Orthorhombic BaSr3TiCoO8 from first principles

This crystal was derived from Sr4TiCoO8 (Cmmm; itself a constructed crystal) by replacing 25% of the Sr by Ba in an ordered pattern.

Structure relaxed by PBEsol in the program VASP. Also run on that structure: r2SCAN (VASP). Relaxed separately: the machine-learned potential PET-OMat-S.

Computing times, on virtual CPUs of a shared Intel Xeon server
Method | k-points | One run
PBEsol (VASP) | 7×7×6 | not given
r2SCAN (VASP) | 7×7×6 | not given
PET-OMat-S | n/a | under 1 s on 1 CPU
PBEsol+DMFT (w2dynamics) | 8×6×8 | 15 min on 8 CPUs
One run is the wall time to compute the 14-atom cell from scratch, at fixed geometry with those k-points, plus any analysis of its bands, orbitals and charges, which differs between methods. DMFT's k-points and times are for primitive cells, which can have fewer atoms, and one run covers its bands and all the iterations of its loop.

The spins were started parallel, and another order may lie lower. The k-mesh alone can make changes of about 3% in the density of states, so its trend here is hardly resolved. A review of the runs doubts the density of states, as the average over energy may be far from the value at the Fermi level itself, and can even change the other way.

data_BaSr3TiCoO8
_symmetry_space_group_name_H-M 'Amm2'
_symmetry_Int_Tables_number 38
_cell_length_a 5.411
_cell_length_b 5.398
_cell_length_c 12.64
_cell_angle_alpha 90
_cell_angle_beta 90
_cell_angle_gamma 90
loop_
_atom_site_label
_atom_site_fract_x
_atom_site_fract_y
_atom_site_fract_z
O1 0 0 0.1486
O2 0 0 0.8466
O3 0.5 0 0.3439
O4 0.5 0 0.6597
O5 0.2469 0.2441 0.0018
Ti1 0.5 0 0.5014
Co1 0 0 0.9995
Ba1 0 0 0.35
Sr1 0 0 0.642
Sr2 0.5 0 0.1427
Sr3 0.5 0 0.8584

At 0 K, PET-OMat-S finds no imaginary vibration at the zone centre. Its PBEsol energy of mixing from Sr4TiCoO8 and Ba4TiCoO8 in the Cmmm structure is +7 meV/atom.

Property | Method and value
Band gap (eV) | PBEsol gives 0.00, r2SCAN gives 0.51
Formation energy (eV/atom) | PBEsol gives −2.660
Spin moment per atom (μB) | PBEsol gives 0.07, r2SCAN gives 0.07
Volume per atom (Å³) | PBEsol gives 13.19, PET-OMat-S gives 13.87
Bulk modulus (GPa) | PET-OMat-S gives 109

It has no band gap in PBEsol, and the states at the Fermi level are mainly Co d and O p. Dynamical mean-field theory (PBEsol+DMFT in w2dynamics; U = 8.1 eV and J = 0.88 eV on Co d; a static U of 8 eV on O p) describes the paramagnet at 600 K. Such results depend on U and J, and some true Mott insulators stay metals. The paramagnet is a bad metal, in which d electrons of Co scatter too strongly to form quasiparticles, so it has no mass enhancement. It has unscreened d moments of up to 1.0 μB.